Relaxed point defects in Pb8CdB6O18 (R-3)

Each is one defect in a periodic cell, named by the atoms that it adds and removes. Nearby atoms may have rearranged, and its site needn't be the most stable one. Unless it was free, the lattice is the bulk crystal's, which may come from another functional.

B in place of one O atom (B13Cd2O35Pb16, charge -3), loosely relaxed in r2SCAN:
66
Lattice="-4.8315 -8.3685 0 -9.6631 0 0 0 -5.579 -12.5863" pbc="T T T"
Cd -9.492 -5.656 -12.565
O -10.834 -12.937 -11.956
O -5.632 -12.428 -11.299
O -9.898 -9.088 -11.337
O -8.009 -12.571 -11.198
Pb -7.543 -8.373 -10.958
O -10.768 -6.887 -11.034
Pb -3.602 -6.42 -10.998
B -6.678 -5.219 -10.958
B -6.829 -11.892 -10.907
Pb -4.258 -10.592 -10.916
O -8.04 -5.226 -10.858
B -10.858 -8.247 -10.818
Pb -9.585 -11.161 -10.117
B -6.911 -10.431 -10.083
O -11.951 -8.747 -10.126
O -5.863 -5.86 -10.012
Pb -9.648 -5.585 -9.07
O -8.155 -7.55 -8.765
O -3.06 -6.104 -8.774
O -13.596 -11.29 -8.747
B -12.486 -11.709 -8.037
B -3.158 -4.958 -8.002
Pb -12.315 -8.6 -7.906
B -8.946 -8.31 -7.905
Pb -6.283 -10.471 -7.792
Pb -5.978 -6.189 -7.84
O -4.421 -4.398 -7.819
O -11.52 -10.805 -7.666
O -10.238 -7.872 -7.715
O -7.613 -4.671 -7.653
O -2.075 -4.413 -7.369
O -8.433 -9.358 -7.185
Cd -9.646 -11.112 -6.345
O -12.633 -9.792 -4.828
Pb -8.559 -7.971 -4.756
O -4.422 -6.038 -4.835
Pb -2.269 -5.203 -4.774
O -5.818 -4.091 -4.771
O -3.062 -2.969 -4.761
O -10.237 -9.592 -4.715
Pb -8.13 -3.622 -4.669
B -11.5 -9.039 -4.552
O -6.734 -9.25 -4.544
B -5.598 -5.416 -4.476
B -1.937 -2.247 -4.411
O -11.659 -7.76 -4.121
O -0.851 -2.913 -3.864
O -6.57 -6.153 -3.815
Pb -4.623 -8.241 -3.609
Pb -4.722 -2.717 -2.701
O -8.57 -8.488 -2.463
O -2.855 -4.899 -2.416
O -7.552 -3.299 -2.447
B -7.677 -2.039 -1.869
B -7.433 -8.956 -1.825
B -3.822 -5.642 -1.778
O -6.559 -1.272 -1.668
Pb -10.941 -7.378 -1.647
Pb -7.083 -5.874 -1.577
Pb -10.51 -3.383 -1.575
O -6.404 -8.102 -1.504
O -13.279 -6.985 -1.517
O -2.558 -1.929 -1.485
O -8.944 -1.592 -1.539
O -5.013 -5.032 -1.424

B in place of one O atom (B13Cd2O35Pb16, charge +2, atomic moments summing to 0.6 μB), loosely relaxed in r2SCAN:
66
Lattice="-4.8315 -8.3685 0 -9.6631 0 0 0 -5.579 -12.5863" pbc="T T T"
Cd -9.646 -5.597 -12.549
B -5.65 -11.45 -12.436
B -6.735 -11.473 -11.115
O -10.698 -6.934 -11.061
O -7.913 -5.713 -11.094
O -7.716 -12.409 -11.004
O -11.493 -12.026 -10.988
O -9.42 -8.971 -11.013
Pb -7.304 -8.039 -11.028
Pb -3.322 -6.29 -10.99
Pb -3.489 -10.534 -10.88
B -10.56 -8.265 -10.738
B -6.779 -5.016 -10.733
O -6.504 -10.494 -10.19
O -11.629 -8.916 -10.089
O -5.724 -5.672 -10.124
Pb -9.547 -11.163 -9.796
Pb -9.563 -5.652 -8.903
O -13.482 -11.26 -8.812
O -7.773 -7.722 -8.806
O -2.842 -6.163 -8.76
B -12.382 -11.751 -8.102
B -8.707 -8.469 -8.111
B -2.917 -4.955 -8.076
Pb -6.19 -10.424 -7.89
Pb -5.772 -6.189 -7.879
O -8.485 -9.777 -7.75
Pb -12.023 -8.574 -7.808
O -7.528 -4.722 -7.782
O -11.375 -10.886 -7.742
O -9.886 -7.819 -7.75
O -4.157 -4.465 -7.712
O -1.76 -4.285 -7.736
Cd -4.821 -2.815 -6.294
O -6.856 -9.298 -4.86
Pb -8.652 -7.889 -4.861
O -4.702 -6.237 -4.924
O -12.708 -9.605 -4.788
Pb -8.243 -3.501 -4.791
O -10.304 -9.574 -4.746
Pb -2.606 -5.356 -4.719
O -5.92 -4.172 -4.737
O -3.172 -3.034 -4.727
B -11.523 -8.979 -4.453
B -5.807 -5.518 -4.481
B -2.055 -2.261 -4.488
O -0.935 -2.81 -3.882
O -11.549 -7.737 -3.841
O -6.785 -6.217 -3.788
Pb -4.895 -8.384 -3.7
Pb -4.83 -2.804 -2.816
O -8.668 -8.21 -2.532
O -3.414 -4.941 -2.526
O -7.902 -3.382 -2.532
B -7.911 -2.175 -1.851
B -7.627 -8.833 -1.819
Pb -7.804 -5.974 -1.796
B -4.026 -5.828 -1.737
Pb -10.7 -3.309 -1.655
O -2.758 -1.824 -1.728
Pb -11.106 -7.694 -1.589
O -6.738 -1.49 -1.635
O -13.374 -7.112 -1.521
O -9.12 -1.691 -1.38
O -6.712 -7.988 -1.222
O -5.232 -5.353 -1.006

B in place of one O atom (B13Cd2O35Pb16, charge -2, atomic moments summing to 0.5 μB), relaxed in r2SCAN:
66
Lattice="-4.8315 -8.3685 0 -9.6631 0 0 0 -5.579 -12.5863" pbc="T T T"
Cd -9.577 -5.712 -12.565
O -5.829 -12.19 -11.819
O -11.239 -11.952 -11.279
O -9.83 -9.006 -11.226
Pb -3.874 -10.878 -11.094
O -8.057 -12.535 -11.025
B -6.877 -11.781 -11.038
Pb -7.557 -8.232 -10.973
O -1.192 -6.851 -11.023
Pb -3.585 -6.409 -10.957
B -10.866 -8.22 -10.784
O -8.234 -4.972 -10.845
B -6.866 -4.774 -10.747
B -6.851 -10.342 -10.156
O -11.955 -8.777 -10.137
O -5.997 -5.646 -10.12
Pb -9.552 -11.022 -9.941
Pb -9.752 -5.61 -8.941
O -13.533 -11.215 -8.814
O -8.216 -7.519 -8.786
O -3.141 -6.164 -8.749
B -12.505 -11.716 -8.034
B -3.189 -4.963 -8.05
Pb -6.21 -10.433 -7.861
Pb -12.34 -8.659 -7.882
B -8.972 -8.315 -7.917
Pb -6.003 -6.171 -7.928
O -4.443 -4.429 -7.786
O -10.258 -7.858 -7.672
O -7.691 -4.692 -7.699
O -11.538 -10.858 -7.573
O -2.064 -4.349 -7.579
O -8.444 -9.398 -7.274
Cd -9.603 -11.14 -6.324
O -4.376 -6.113 -4.87
O -12.566 -9.701 -4.754
Pb -2.253 -5.303 -4.807
O -5.795 -4.174 -4.776
O -3.019 -3.083 -4.786
O -10.177 -9.612 -4.722
Pb -8.505 -7.969 -4.74
Pb -8.089 -3.574 -4.712
O -6.738 -9.339 -4.55
B -5.567 -5.506 -4.505
B -11.399 -9.035 -4.447
B -1.919 -2.339 -4.416
O -11.447 -7.784 -3.866
O -6.526 -6.28 -3.873
O -0.824 -2.973 -3.849
Pb -4.722 -8.308 -3.592
Pb -4.74 -2.802 -2.721
O -8.595 -8.52 -2.477
O -2.632 -5.139 -2.479
O -7.571 -3.361 -2.474
B -7.466 -9.038 -1.866
B -3.706 -5.764 -1.871
B -7.684 -2.129 -1.844
O -4.888 -5.087 -1.685
O -6.397 -8.218 -1.587
Pb -10.943 -7.532 -1.63
Pb -10.508 -3.437 -1.582
O -6.541 -1.408 -1.588
O -13.242 -7.077 -1.457
Pb -6.966 -5.948 -1.533
O -2.608 -2.008 -1.516
O -8.936 -1.662 -1.498

Pb in place of one O atom (B12Cd2O35Pb17, charge +2), loosely relaxed in r2SCAN:
66
Lattice="-4.8315 -8.3685 0 -9.6631 0 0 0 -5.579 -12.5863" pbc="T T T"
Pb -3.581 -10.626 -10.951
O -10.723 -6.954 -11.037
O -8.011 -5.757 -11.015
O -11.548 -12.109 -10.864
O -9.438 -8.977 -10.92
Pb -7.313 -8.028 -10.937
Pb -3.348 -6.457 -10.904
B -6.799 -11.561 -10.684
B -10.611 -8.305 -10.744
O -7.6 -12.595 -10.579
B -6.853 -5.097 -10.643
O -11.751 -8.949 -10.227
O -5.825 -5.816 -10.065
O -6.413 -10.538 -9.961
Pb -9.688 -11.18 -9.67
Pb -9.671 -5.749 -8.856
O -13.514 -11.22 -8.789
O -7.839 -7.708 -8.717
O -2.912 -6.273 -8.654
B -12.421 -11.778 -8.138
B -8.768 -8.503 -8.07
B -2.99 -5.028 -8.038
O -11.355 -10.955 -7.799
Pb -12.164 -8.67 -7.817
O -10.005 -7.931 -7.803
Pb -5.848 -6.203 -7.804
O -7.602 -4.746 -7.82
O -4.234 -4.474 -7.788
Pb -6.191 -10.537 -7.641
O -8.469 -9.78 -7.643
O -1.839 -4.386 -7.624
Cd -4.794 -2.871 -6.259
O -12.727 -9.336 -5.121
Pb -8.496 -8.106 -4.995
Pb -8.217 -3.233 -4.989
O -10.359 -9.553 -4.769
O -6.654 -9.388 -4.814
O -4.468 -6.099 -4.803
O -5.948 -4.183 -4.847
O -3.046 -3.084 -4.804
Pb -2.287 -5.337 -4.651
B -5.697 -5.498 -4.568
B -11.55 -8.911 -4.496
B -1.933 -2.351 -4.46
O -6.67 -6.338 -4.048
O -0.87 -2.977 -3.823
Pb -4.762 -8.198 -3.673
O -11.663 -7.843 -3.641
Pb -8.475 -5.661 -2.863
O -7.524 -3.074 -2.812
Pb -4.939 -2.821 -2.767
O -8.48 -8.027 -2.6
O -2.719 -5.105 -2.397
B -7.733 -2.079 -1.863
B -7.561 -8.681 -1.782
O -2.728 -1.682 -1.753
B -3.781 -5.697 -1.747
O -4.959 -4.997 -1.581
Pb -10.796 -3.254 -1.564
Pb -11.089 -7.609 -1.464
O -8.993 -1.707 -1.478
O -13.327 -6.985 -1.254
O -6.607 -1.487 -1.312
O -6.699 -7.955 -0.967
Pb -6.77 -5.726 -0.511
Cd -9.578 -0.168 -0.015

Pb in place of one O atom (B12Cd2O35Pb17, charge +3, atomic moments summing to 0.5 μB), loosely relaxed in r2SCAN:
66
Lattice="-4.8315 -8.3685 0 -9.6631 0 0 0 -5.579 -12.5863" pbc="T T T"
Pb -3.022 -6.286 -11.075
Pb -7.356 -8.035 -10.995
O -10.521 -7.07 -11.035
Pb -3.583 -10.676 -10.946
O -7.991 -5.707 -10.932
O -6.374 -12.659 -10.823
O -11.456 -12.105 -10.839
O -9.507 -9.201 -10.761
B -10.617 -8.408 -10.709
B -6.774 -5.099 -10.619
O -11.873 -8.872 -10.302
O -5.746 -5.856 -10.105
O -6.313 -10.416 -9.948
B -6.484 -11.757 -9.809
Pb -9.569 -11.278 -9.744
Pb -9.46 -5.756 -8.915
O -13.424 -11.236 -8.765
O -2.689 -6.122 -8.764
O -7.747 -7.82 -8.682
O -1.987 -3.832 -8.484
B -12.274 -11.766 -8.216
B -2.923 -4.9 -8.224
B -8.783 -8.553 -8.102
O -11.175 -10.907 -8.015
O -10.007 -7.96 -7.961
Pb -12.133 -8.678 -7.898
O -7.38 -4.719 -7.857
Pb -5.686 -6.211 -7.817
Pb -6.219 -9.867 -7.684
O -8.501 -9.81 -7.618
O -4.039 -4.58 -7.528
Cd -4.858 -2.876 -6.231
O -12.848 -9.395 -5.12
Pb -8.607 -8.127 -4.962
O -6.719 -9.404 -4.94
O -4.614 -6.197 -4.851
Pb -8.318 -3.291 -4.946
O -10.469 -9.579 -4.783
O -6.001 -4.205 -4.806
O -3.109 -3.097 -4.794
B -5.806 -5.537 -4.56
Pb -2.495 -5.385 -4.65
B -11.67 -8.957 -4.506
B -1.997 -2.352 -4.5
O -6.786 -6.346 -4.016
O -0.927 -2.916 -3.819
Pb -4.879 -8.268 -3.692
O -11.792 -7.882 -3.652
Pb -8.564 -5.711 -2.808
O -7.631 -3.109 -2.759
Pb -5.035 -2.909 -2.726
O -8.55 -8.07 -2.603
O -2.996 -5.046 -2.461
B -7.83 -2.119 -1.805
B -7.652 -8.683 -1.73
B -3.948 -5.702 -1.706
O -2.786 -1.681 -1.668
Pb -10.883 -3.261 -1.58
Pb -11.156 -7.675 -1.489
O -5.133 -5.05 -1.418
O -9.084 -1.755 -1.382
O -6.7 -1.525 -1.255
O -13.371 -6.973 -1.222
O -6.868 -7.92 -0.861
Pb -6.92 -5.671 -0.223
Cd -9.611 -0.094 -0.001

Pb in place of one O atom (B12Cd2O35Pb17, charge -1, atomic moments summing to 0.6 μB), loosely relaxed in r2SCAN:
66
Lattice="-4.8315 -8.3685 0 -9.6631 0 0 0 -5.579 -12.5863" pbc="T T T"
Pb -12.921 -10.922 -11.3
O -5.386 -12.415 -11.198
Pb -7.743 -7.649 -11.202
O -7.784 -12.368 -11.06
O -9.629 -9.129 -11.09
O -10.657 -6.969 -11.063
O -7.734 -5.165 -11.089
B -6.561 -11.815 -10.974
Pb -3.429 -6.43 -10.959
O -10.831 -11.961 -10.901
B -10.698 -8.321 -10.793
B -6.462 -4.869 -10.656
O -11.863 -8.851 -10.262
Pb -5.799 -9.576 -10.219
O -5.666 -5.795 -10.024
Pb -9.197 -10.967 -9.737
O -13.275 -11.445 -9.028
Pb -9.571 -5.408 -9.048
O -7.971 -7.567 -8.818
O -2.913 -6.179 -8.772
B -12.245 -11.802 -8.178
B -2.973 -4.981 -8.069
Pb -12.192 -8.682 -8.002
B -8.786 -8.321 -7.989
O -10.104 -7.947 -7.861
O -1.848 -4.202 -7.939
O -11.294 -10.864 -7.826
Pb -5.824 -6.319 -7.82
O -7.415 -4.714 -7.66
O -4.165 -4.619 -7.474
Pb -6.139 -10.383 -7.368
O -8.293 -9.37 -7.209
Cd -9.669 -11.143 -6.32
O -12.759 -9.708 -4.811
O -10.366 -9.6 -4.767
Pb -8.7 -7.947 -4.79
Pb -2.607 -5.35 -4.806
O -5.962 -4.121 -4.758
Pb -8.277 -3.607 -4.778
O -3.187 -3.078 -4.764
O -4.723 -6.175 -4.722
O -6.936 -9.33 -4.484
B -11.593 -9.046 -4.487
B -5.875 -5.462 -4.454
B -2.097 -2.335 -4.365
O -11.668 -7.805 -3.869
O -6.957 -6.115 -3.884
O -1.006 -2.972 -3.793
Pb -4.873 -8.375 -3.588
Pb -4.931 -2.82 -2.722
O -8.82 -8.41 -2.476
O -2.935 -5.074 -2.535
O -7.778 -3.37 -2.527
B -7.696 -8.932 -1.855
B -3.979 -5.755 -1.923
B -7.894 -2.161 -1.87
Pb -11.131 -7.579 -1.656
O -5.172 -5.116 -1.694
O -3.791 -7.072 -1.551
Pb -7.309 -5.824 -1.624
Pb -10.79 -3.411 -1.577
O -6.755 -1.441 -1.566
O -6.65 -8.094 -1.523
O -2.822 -1.911 -1.545
O -9.139 -1.693 -1.499
Cd -4.924 -8.408 -0.09

Pb in place of one Cd atom (B12CdO36Pb17, charge +2), loosely relaxed in r2SCAN:
66
Lattice="-4.8315 -8.3685 0 -9.6631 0 0 0 -5.579 -12.5863" pbc="T T T"
O -5.43 -12.322 -11.266
O -7.936 -5.867 -11.289
O -10.753 -6.902 -11.233
O -11.77 -12.038 -11.056
O -9.377 -8.889 -11.061
O -7.839 -12.541 -11.047
Pb -3.795 -10.525 -10.961
Pb -7.226 -8.189 -10.973
Pb -3.475 -6.396 -10.965
B -6.68 -11.859 -10.815
B -10.544 -8.227 -10.811
B -6.92 -5.016 -10.826
O -6.676 -10.654 -10.14
O -11.59 -8.831 -10.141
O -5.875 -5.61 -10.146
Pb -9.669 -11.151 -9.864
O -13.562 -11.132 -8.772
O -7.713 -7.774 -8.788
O -2.9 -6.174 -8.771
Pb -9.659 -5.593 -8.832
B -12.465 -11.679 -8.12
B -8.72 -8.468 -8.129
B -2.976 -4.95 -8.119
Pb -6.269 -10.426 -7.855
Pb -11.996 -8.589 -7.854
Pb -5.888 -6.081 -7.869
O -11.375 -10.898 -7.813
O -8.583 -9.808 -7.848
O -7.673 -4.653 -7.769
O -4.201 -4.394 -7.824
O -1.796 -4.317 -7.758
O -9.86 -7.772 -7.749
Cd -4.83 -2.79 -6.293
O -12.696 -9.629 -4.832
O -10.292 -9.554 -4.765
O -6.822 -9.298 -4.82
O -4.637 -6.177 -4.844
O -3.12 -3.052 -4.776
Pb -8.605 -7.87 -4.713
Pb -2.502 -5.356 -4.732
O -5.913 -4.14 -4.742
Pb -8.229 -3.519 -4.728
B -11.516 -8.996 -4.471
B -5.776 -5.48 -4.462
B -2.029 -2.272 -4.469
O -11.593 -7.771 -3.821
O -6.783 -6.175 -3.804
O -0.93 -2.82 -3.82
Pb -4.837 -8.358 -3.745
Pb -4.823 -2.795 -2.721
O -8.621 -8.336 -2.442
O -2.908 -5.115 -2.447
O -7.817 -3.298 -2.448
B -7.577 -8.933 -1.762
B -3.953 -5.72 -1.776
B -7.813 -2.092 -1.773
Pb -11.026 -7.564 -1.633
Pb -7.261 -5.768 -1.622
Pb -10.703 -3.404 -1.637
O -5.12 -5.06 -1.525
O -2.727 -1.911 -1.532
O -6.655 -1.409 -1.543
O -3.738 -7.046 -1.356
O -6.562 -8.08 -1.299
O -9.064 -1.632 -1.32
Pb -4.834 -8.37 -0.014

Pb in place of one Cd atom (B12CdO36Pb17, charge +1, atomic moments summing to 1 μB), relaxed in r2SCAN:
66
Lattice="-4.8315 -8.3685 0 -9.6631 0 0 0 -5.579 -12.5863" pbc="T T T"
O -5.449 -12.264 -11.087
O -9.4 -8.915 -11.055
O -10.803 -6.956 -11.064
O -7.868 -5.885 -11.119
O -7.849 -12.496 -11.03
O -11.739 -12.043 -11.03
Pb -3.777 -10.548 -10.942
Pb -7.259 -8.201 -10.949
Pb -3.463 -6.346 -10.945
B -6.703 -11.802 -10.726
B -10.576 -8.28 -10.73
B -6.859 -5.018 -10.739
O -6.786 -10.594 -10.052
O -11.568 -8.972 -10.054
O -5.765 -5.531 -10.062
Pb -9.671 -11.145 -9.844
Pb -9.656 -5.598 -8.894
O -7.714 -7.776 -8.761
O -13.562 -11.125 -8.739
O -2.906 -6.174 -8.746
B -12.467 -11.681 -8.093
B -8.721 -8.466 -8.099
B -2.973 -4.95 -8.094
Pb -6.277 -10.41 -7.82
O -8.561 -9.79 -7.77
Pb -12.007 -8.603 -7.825
O -9.879 -7.785 -7.76
Pb -5.865 -6.096 -7.832
O -7.649 -4.663 -7.79
O -4.194 -4.421 -7.75
O -1.795 -4.297 -7.776
O -11.402 -10.889 -7.739
Cd -4.832 -2.79 -6.294
O -3.092 -3.06 -4.851
O -12.699 -9.651 -4.813
O -10.301 -9.528 -4.839
O -6.847 -9.285 -4.798
Pb -8.63 -7.853 -4.757
O -4.616 -6.164 -4.831
Pb -2.487 -5.344 -4.764
O -5.935 -4.159 -4.82
Pb -8.217 -3.538 -4.769
B -11.521 -8.998 -4.495
B -5.775 -5.483 -4.491
B -2.028 -2.268 -4.497
O -0.932 -2.823 -3.851
O -11.588 -7.774 -3.842
O -6.781 -6.174 -3.828
Pb -4.84 -8.349 -3.696
Pb -4.823 -2.805 -2.744
O -8.729 -8.416 -2.527
O -2.929 -4.976 -2.536
O -7.709 -3.354 -2.537
B -3.92 -5.668 -1.859
B -7.792 -2.147 -1.863
B -7.636 -8.931 -1.849
Pb -11.031 -7.605 -1.644
Pb -7.234 -5.748 -1.64
Pb -10.721 -3.398 -1.649
O -2.757 -1.906 -1.559
O -6.645 -1.453 -1.559
O -6.626 -8.065 -1.47
O -3.692 -6.993 -1.526
O -5.096 -5.034 -1.532
O -9.046 -1.685 -1.501
Pb 0 0 -0.002
